Relaxed structures from a DFT study of imidazole adsorbed on amorphous Si2N2O with 1.7 NH2, 3.4 OH and 3.4 NH per nm²

They can include metastable forms and reference structures, such as a clean host or a free molecule. Learned potentials proposed many of the starting structures, and made any amorphous part.

A slab (C3H28N40O18Si35), relaxed in r2SCAN+rVV10 with the first 43 atoms held:
124
Lattice="10.922 0 0 0.0679 10.7905 0 0 0 33" pbc="T T F"
H 0.708 9.594 5
H 10.115 7.177 5.79
N 0.896 10.101 5.853
H 7.609 5.787 5.981
H 4.85 7.588 6.139
H 3.106 3.447 6.18
H 0.412 4.178 6.151
H 6.426 8.573 6.28
H 3.903 5.499 6.486
H 7.761 3.693 6.649
O 9.733 1.228 6.785
H 4.053 0.94 6.923
N 7.094 8.241 6.956
Si 10.594 10.637 6.956
N 2.712 3.195 7.079
Si 4.576 6.609 7.206
Si 7.427 6.565 7.23
Si 10.137 7.73 7.165
N 9.49 9.339 7.226
N 7.232 0.273 7.261
Si 1.631 9.395 7.302
H 3.095 9.39 7.338
N 7.762 3.068 7.436
Si 1.142 3.917 7.402
H 6.286 0.528 7.525
Si 8.35 1.5 7.583
N 0.922 7.84 7.628
Si 3.59 1.934 7.909
Si 7.85 9.495 7.861
N 6.018 6.035 8.082
N 8.939 6.819 8.06
N 0.775 10.541 8.269
N 3.588 7.161 8.469
O 0.424 2.97 8.571
N 1.164 5.246 8.554
Si 1.85 6.815 8.665
O 4.874 2.335 8.835
O 2.588 1.441 9.069
Si 8.107 3.356 9.133
N 8.503 1.684 9.304
N 9.365 4.446 9.44
Si 9.002 6.091 9.548
Si 0.161 4.258 9.594
Si 1.46 0.439 9.608
N 7.652 9.658 9.612
Si 6.163 5.468 9.73
N 6.685 3.83 9.956
Si 3.834 7.178 10.186
Si 7.76 0.541 10.258
Si 5.553 2.576 10.299
O 10.337 6.616 10.282
N 2.103 7.258 10.346
O 2.453 10.034 10.271
N 7.523 6.317 10.391
O 4.8 5.897 10.501
N 0.436 1.039 10.888
N 6.262 1.113 10.974
O 4.394 8.373 11.141
Si 1.811 8.781 11.07
N 0.14 9.111 11.09
O 4.578 3.386 11.296
N 0.438 4.016 11.312
Si 7.965 9.206 11.316
N 8.798 10.726 11.534
Si 10.433 7.637 11.551
Si 10.466 10.62 11.686
Si 0.85 2.416 11.865
Si 8.013 6.412 12.031
N 8.835 7.917 11.985
N 2.46 2.225 12.337
N 6.64 9.322 12.418
Si 5.931 0.181 12.463
Si 3.693 3.366 12.634
N 8.999 5.143 12.715
Si 10.759 5.061 12.689
N 0.379 6.725 12.685
N 2.317 8.666 12.72
Si 3.989 8.974 12.658
N 4.32 10.671 12.765
O 3.191 4.793 13.203
O 10.902 2.154 13.25
N 6.916 6.448 13.323
O 10.709 10.489 13.323
Si 3.26 1.126 13.427
O 6.648 0.994 13.698
Si 6.438 8.089 13.693
N 4.41 2.382 13.847
O 6.736 3.737 13.829
Si 1.381 7.65 13.767
N 4.774 8.188 13.95
Si 7.76 4.996 13.959
N 0.577 4.566 14.148
Si 0.342 0.903 14.233
Si 6.036 2.355 14.368
H 4.214 7.462 14.392
H 10.893 9.184 14.397
N 2.017 0.659 14.51
Si 2.202 4.979 14.531
H 0.263 3.707 14.572
N 2.338 6.668 14.801
O 0.465 8.475 14.844
H 8.186 8.445 15.052
O 7.227 8.528 15.085
H 5.227 5.746 15.249
H 2.285 10.76 15.225
N 8.387 5.026 15.523
H 9.553 1.08 15.642
O 10.513 1.015 15.663
H 9.326 5.355 15.69
O 2.562 4.08 15.811
H 2.154 6.92 15.767
N 6.361 2.245 16.042
H 8.096 4.325 16.189
H 3.381 4.225 16.342
C 5.312 5.782 16.324
H 6.299 1.321 16.444
H 6.477 7.512 16.53
H 5.874 2.909 16.634
N 5.96 6.76 16.985
N 4.803 4.89 17.156
C 5.878 6.477 18.323
C 5.153 5.319 18.415
H 6.326 7.108 19.07
H 4.858 4.779 19.298

A slab (C3H28N40O18Si35), relaxed in r2SCAN+rVV10 with the first 43 atoms held:
124
Lattice="10.922 0 0 0.0679 10.7905 0 0 0 33" pbc="T T F"
H 0.708 9.594 5
H 10.115 7.177 5.79
N 0.896 10.101 5.853
H 7.609 5.787 5.981
H 4.85 7.588 6.139
H 3.106 3.447 6.18
H 0.412 4.178 6.151
H 6.426 8.573 6.28
H 3.903 5.499 6.486
H 7.761 3.693 6.649
O 9.733 1.228 6.785
H 4.053 0.94 6.923
N 7.094 8.241 6.956
Si 10.594 10.637 6.956
N 2.712 3.195 7.079
Si 4.576 6.609 7.206
Si 7.427 6.565 7.23
Si 10.137 7.73 7.165
N 9.49 9.339 7.226
N 7.232 0.273 7.261
Si 1.631 9.395 7.302
H 3.095 9.39 7.338
N 7.762 3.068 7.436
Si 1.142 3.917 7.402
H 6.286 0.528 7.525
Si 8.35 1.5 7.583
N 0.922 7.84 7.628
Si 3.59 1.934 7.909
Si 7.85 9.495 7.861
N 6.018 6.035 8.082
N 8.939 6.819 8.06
N 0.775 10.541 8.269
N 3.588 7.161 8.469
O 0.424 2.97 8.571
N 1.164 5.246 8.554
Si 1.85 6.815 8.665
O 4.874 2.335 8.835
O 2.588 1.441 9.069
Si 8.107 3.356 9.133
N 8.503 1.684 9.304
N 9.365 4.446 9.44
Si 9.002 6.091 9.548
Si 0.161 4.258 9.594
Si 1.458 0.44 9.608
N 7.65 9.658 9.612
Si 6.165 5.466 9.73
N 6.686 3.828 9.953
Si 3.834 7.168 10.183
Si 7.764 0.536 10.253
Si 5.569 2.564 10.289
O 10.338 6.607 10.291
N 2.103 7.253 10.347
O 2.453 10.034 10.267
N 7.524 6.312 10.389
O 4.794 5.883 10.497
N 0.438 1.042 10.891
N 6.265 1.105 10.968
O 4.398 8.371 11.124
Si 1.805 8.78 11.06
N 0.137 9.11 11.064
O 4.595 3.352 11.3
N 0.417 4.021 11.325
Si 7.954 9.212 11.325
Si 10.425 7.643 11.549
N 8.796 10.73 11.534
Si 10.463 10.612 11.675
Si 0.833 2.423 11.871
Si 8.006 6.425 12.032
N 8.83 7.923 11.972
N 2.45 2.24 12.346
N 6.63 9.331 12.425
Si 5.927 0.176 12.452
Si 3.692 3.371 12.611
Si 3.992 8.968 12.635
Si 10.731 5.079 12.717
N 0.36 6.748 12.708
N 2.315 8.675 12.71
N 8.976 5.163 12.76
N 4.309 10.678 12.751
O 3.198 4.821 13.113
O 10.906 2.144 13.27
N 6.873 6.48 13.287
O 10.714 10.457 13.304
Si 3.247 1.124 13.41
O 6.599 0.996 13.704
O 6.766 3.721 13.736
Si 6.441 8.107 13.743
Si 1.384 7.666 13.772
N 4.375 2.412 13.896
N 4.757 8.205 13.94
Si 7.662 5.065 13.969
N 0.613 4.567 14.145
Si 0.324 0.863 14.22
Si 6.051 2.387 14.351
H 4.232 7.449 14.376
N 2.015 0.612 14.504
H 0.326 3.69 14.547
Si 2.247 5.001 14.461
H 10.765 9.046 14.565
N 2.359 6.67 14.78
O 0.555 8.497 14.915
H 2.199 10.477 14.911
O 7.29 8.451 15.082
H 3.428 3.415 15.406
H 4.368 9.985 15.397
N 8.009 5.229 15.615
H 9.547 0.934 15.653
O 10.509 0.969 15.658
O 2.803 4.102 15.699
H 2.197 6.903 15.754
H 6.858 9.004 15.774
H 8.375 6.122 15.919
N 6.459 2.38 15.999
H 8.425 4.461 16.12
C 4.671 10.343 16.368
H 6.375 3.242 16.517
H 6.274 1.579 16.585
H 3.007 0.826 16.863
N 5.793 9.992 16.963
N 3.874 0.388 17.144
C 5.782 10.632 18.18
C 4.572 0.588 18.308
H 6.589 10.519 18.886
H 4.205 1.224 19.093

A slab (C3H28N40O18Si35), relaxed in r2SCAN+rVV10 with the first 43 atoms held:
124
Lattice="10.922 0 0 0.0679 10.7905 0 0 0 33" pbc="T T F"
H 0.708 9.594 5
H 10.115 7.177 5.79
N 0.896 10.101 5.853
H 7.609 5.787 5.981
H 4.85 7.588 6.139
H 3.106 3.447 6.18
H 0.412 4.178 6.151
H 6.426 8.573 6.28
H 3.903 5.499 6.486
H 7.761 3.693 6.649
O 9.733 1.228 6.785
H 4.053 0.94 6.923
N 7.094 8.241 6.956
Si 10.594 10.637 6.956
N 2.712 3.195 7.079
Si 4.576 6.609 7.206
Si 7.427 6.565 7.23
Si 10.137 7.73 7.165
N 9.49 9.339 7.226
N 7.232 0.273 7.261
Si 1.631 9.395 7.302
H 3.095 9.39 7.338
N 7.762 3.068 7.436
Si 1.142 3.917 7.402
H 6.286 0.528 7.525
Si 8.35 1.5 7.583
N 0.922 7.84 7.628
Si 3.59 1.934 7.909
Si 7.85 9.495 7.861
N 6.018 6.035 8.082
N 8.939 6.819 8.06
N 0.775 10.541 8.269
N 3.588 7.161 8.469
O 0.424 2.97 8.571
N 1.164 5.246 8.554
Si 1.85 6.815 8.665
O 4.874 2.335 8.835
O 2.588 1.441 9.069
Si 8.107 3.356 9.133
N 8.503 1.684 9.304
N 9.365 4.446 9.44
Si 9.002 6.091 9.548
Si 0.161 4.258 9.594
Si 1.458 0.441 9.606
N 7.653 9.656 9.612
Si 6.164 5.468 9.731
N 6.687 3.829 9.954
Si 3.834 7.176 10.187
Si 7.766 0.535 10.252
Si 5.571 2.562 10.288
O 10.339 6.602 10.289
N 2.102 7.254 10.347
O 2.453 10.036 10.262
N 7.524 6.311 10.394
O 4.796 5.891 10.5
N 0.435 1.042 10.886
N 6.266 1.103 10.963
O 4.387 8.38 11.132
Si 1.805 8.783 11.057
N 0.134 9.107 11.054
O 4.602 3.352 11.304
N 0.418 4.017 11.325
Si 7.958 9.212 11.326
Si 10.427 7.641 11.544
N 8.799 10.73 11.533
Si 10.466 10.61 11.671
Si 0.832 2.416 11.872
Si 8.004 6.425 12.039
N 8.832 7.92 11.972
N 2.451 2.23 12.339
N 6.639 9.336 12.428
Si 5.926 0.179 12.451
Si 3.686 3.367 12.604
Si 10.74 5.075 12.712
N 0.361 6.745 12.704
N 2.3 8.691 12.71
Si 3.979 8.98 12.65
N 8.979 5.157 12.76
N 4.311 10.688 12.755
O 3.194 4.82 13.103
O 10.906 2.137 13.271
N 6.887 6.482 13.312
O 10.731 10.453 13.295
Si 3.246 1.126 13.422
O 6.603 1.019 13.686
Si 6.436 8.128 13.745
O 6.761 3.739 13.844
Si 1.369 7.685 13.768
N 4.365 2.427 13.901
N 4.753 8.201 13.935
Si 7.692 5.071 13.984
N 0.624 4.564 14.145
Si 0.331 0.854 14.225
Si 6.029 2.378 14.368
Si 2.251 5.026 14.447
H 4.224 7.449 14.37
N 2.017 0.666 14.525
H 0.347 3.676 14.534
H 10.746 9.053 14.566
N 2.355 6.687 14.76
O 0.515 8.477 14.916
O 7.269 8.564 15.072
H 2.281 10.707 15.181
H 3.367 3.395 15.413
H 9.539 0.8 15.636
N 8.113 5.213 15.622
O 10.492 0.934 15.653
O 2.857 4.172 15.712
H 2.277 6.969 15.73
H 8.679 6.006 15.893
H 6.753 8.469 15.909
N 6.375 2.247 16.033
H 8.407 4.377 16.108
H 6.214 1.368 16.5
H 6.004 5.915 16.468
H 6.213 3.022 16.657
C 5.315 6.597 16.947
H 3.644 5.349 17.196
N 5.55 7.877 17.167
N 4.095 6.234 17.406
C 4.42 8.36 17.777
C 3.501 7.355 17.931
H 4.334 9.391 18.077
H 2.515 7.335 18.364

A slab (C3H28N40O18Si35), relaxed in r2SCAN+rVV10 with the first 43 atoms held:
124
Lattice="10.922 0 0 0.0679 10.7905 0 0 0 33" pbc="T T F"
H 0.708 9.594 5
H 10.115 7.177 5.79
N 0.896 10.101 5.853
H 7.609 5.787 5.981
H 4.85 7.588 6.139
H 3.106 3.447 6.18
H 0.412 4.178 6.151
H 6.426 8.573 6.28
H 3.903 5.499 6.486
H 7.761 3.693 6.649
O 9.733 1.228 6.785
H 4.053 0.94 6.923
N 7.094 8.241 6.956
Si 10.594 10.637 6.956
N 2.712 3.195 7.079
Si 4.576 6.609 7.206
Si 7.427 6.565 7.23
Si 10.137 7.73 7.165
N 9.49 9.339 7.226
N 7.232 0.273 7.261
Si 1.631 9.395 7.302
H 3.095 9.39 7.338
N 7.762 3.068 7.436
Si 1.142 3.917 7.402
H 6.286 0.528 7.525
Si 8.35 1.5 7.583
N 0.922 7.84 7.628
Si 3.59 1.934 7.909
Si 7.85 9.495 7.861
N 6.018 6.035 8.082
N 8.939 6.819 8.06
N 0.775 10.541 8.269
N 3.588 7.161 8.469
O 0.424 2.97 8.571
N 1.164 5.246 8.554
Si 1.85 6.815 8.665
O 4.874 2.335 8.835
O 2.588 1.441 9.069
Si 8.107 3.356 9.133
N 8.503 1.684 9.304
N 9.365 4.446 9.44
Si 9.002 6.091 9.548
Si 0.161 4.258 9.594
Si 1.457 0.442 9.607
N 7.649 9.665 9.618
Si 6.162 5.467 9.729
N 6.685 3.829 9.955
Si 3.835 7.183 10.185
Si 7.762 0.545 10.265
Si 5.562 2.569 10.295
O 10.337 6.61 10.287
N 2.103 7.259 10.346
O 2.449 10.04 10.276
N 7.523 6.312 10.385
O 4.8 5.902 10.502
N 0.426 1.044 10.876
N 6.265 1.119 10.994
O 4.388 8.389 11.13
Si 1.803 8.782 11.067
N 0.133 9.111 11.072
O 4.581 3.374 11.287
N 0.431 4.02 11.316
Si 7.959 9.221 11.33
Si 10.424 7.643 11.548
N 8.799 10.736 11.543
Si 10.468 10.619 11.681
Si 0.831 2.414 11.862
Si 8.011 6.415 12.022
N 8.825 7.92 11.971
N 2.448 2.215 12.321
N 6.642 9.349 12.443
Si 5.926 0.198 12.494
Si 3.673 3.366 12.598
Si 10.754 5.069 12.696
N 8.995 5.154 12.731
N 0.365 6.739 12.694
N 2.307 8.672 12.72
Si 3.981 8.976 12.653
N 4.312 10.674 12.801
O 3.176 4.817 13.111
O 10.878 2.152 13.244
N 6.89 6.447 13.29
O 10.748 10.474 13.305
Si 3.239 1.134 13.443
Si 6.453 8.088 13.693
O 6.586 1.024 13.752
O 6.769 3.737 13.835
Si 1.366 7.668 13.773
N 4.364 2.425 13.873
N 4.766 8.131 13.907
Si 7.731 5.037 13.958
N 0.604 4.566 14.147
Si 0.321 0.898 14.233
H 4.293 7.273 14.181
Si 6.004 2.406 14.411
N 1.997 0.74 14.549
H 0.313 3.687 14.544
Si 2.241 4.997 14.467
H 10.803 9.115 14.513
N 2.333 6.671 14.795
O 0.48 8.458 14.896
O 7.301 8.546 15.018
H 2.21 0.226 15.4
H 3.321 3.371 15.523
N 8.282 5.209 15.557
H 7.635 7.824 15.561
H 9.519 0.898 15.652
O 10.478 0.984 15.654
O 2.801 4.161 15.737
H 9.202 5.612 15.683
H 2.092 6.86 15.764
H 3.786 8.543 15.818
H 5.69 10.137 15.988
N 6.27 2.429 16.089
H 8.16 4.431 16.19
H 6.188 3.345 16.511
N 3.768 9.332 16.453
C 4.756 10.255 16.517
H 5.731 1.782 16.67
C 2.737 9.769 17.247
N 4.359 0.464 17.312
H 1.811 9.226 17.337
C 3.099 0.171 17.772
H 2.57 0.833 18.438
